Relaxed structures: P-3m1 TiSe2(0001) on Imm2 Cu2GeTe3(101)

4 cells of TiSe2(0001) on 1 of Cu2GeTe3(101), with [2-1-10] along [11-1]; the film is strained by +2.6% and +2.5% in the plane and −1.2% along its normal. The learned potential PET-MAD placed the film on the substrate, for up to three pairs of terminations. DFT then relaxed up to 6 Å on each side of the interface, with the rest of the substrate held and the rest of the film rigid, and the same atoms of each slab alone.

The interface (8 Cu, 4 Ge, 16 Se, 12 Te and 8 Ti atoms), relaxed in r2SCAN+rVV10:
48
Lattice="7.2717 0 0 3.63 6.3009 0 0 0 35.84" pbc="T T F"
Te 7.251 0.052 6.578
Te 3.593 2.085 6.558
Te 7.313 4.241 6.551
Ge 4.849 4.207 7.369
Cu 4.845 0.038 7.458
Cu 8.465 2.137 7.453
Te 1.265 2.162 10.014
Te 8.396 6.283 10.017
Te 4.787 4.301 10.106
Ge 6.072 2.075 10.848
Cu 2.389 0.084 10.934
Cu 9.637 4.272 10.934
Te 2.493 0.071 13.458
Te 5.982 2.228 13.543
Te 9.61 4.207 13.463
Ge 0.027 0.009 14.332
Cu 3.57 2.187 14.38
Cu 7.237 4.275 14.374
Te 3.531 2.086 16.899
Te 7.252 4.09 16.891
Te 7.262 0.037 16.977
Cu 8.405 6.259 17.29
Cu 8.477 2.113 17.927
Ge 4.85 4.094 18.104
Se 8.506 2.183 20.35
Se 4.898 2.218 20.393
Se 10.324 5.334 20.399
Se 6.682 5.357 20.399
Ti 1.237 0.088 21.906
Ti 4.87 0.075 21.906
Ti 3.083 3.248 21.886
Ti 6.687 3.266 21.902
Se 3.053 1.15 23.357
Se 6.697 1.149 23.359
Se 4.868 4.29 23.373
Se 8.514 4.29 23.361
Se 4.874 2.194 26.383
Se 8.51 2.194 26.383
Se 6.689 5.344 26.383
Se 10.325 5.344 26.383
Ti 1.235 0.08 27.87
Ti 4.871 0.08 27.87
Ti 3.05 3.231 27.87
Ti 6.686 3.231 27.87
Se 3.058 1.142 29.353
Se 6.694 1.142 29.353
Se 4.873 4.292 29.353
Se 8.509 4.292 29.353

The strained slab of P-3m1 TiSe2(0001) alone (16 Se and 8 Ti atoms), relaxed in r2SCAN+rVV10:
24
Lattice="7.2717 0 0 3.63 6.3009 0 0 0 22.4" pbc="T T F"
Se 4.886 2.195 6.655
Se 8.522 2.176 6.656
Se 6.71 5.333 6.658
Se 10.334 5.336 6.658
Ti 4.877 0.033 8.146
Ti 1.244 0.129 8.143
Ti 3.103 3.234 8.143
Ti 6.683 3.229 8.146
Se 3.065 1.135 9.626
Se 6.713 1.133 9.628
Se 4.884 4.274 9.628
Se 8.519 4.292 9.629
Se 4.892 2.186 12.666
Se 8.528 2.186 12.666
Se 6.707 5.337 12.666
Se 10.343 5.337 12.666
Ti 1.254 0.072 14.153
Ti 4.889 0.072 14.153
Ti 3.069 3.223 14.153
Ti 6.704 3.223 14.153
Se 3.077 1.134 15.636
Se 6.713 1.134 15.636
Se 4.892 4.285 15.636
Se 8.528 4.285 15.636
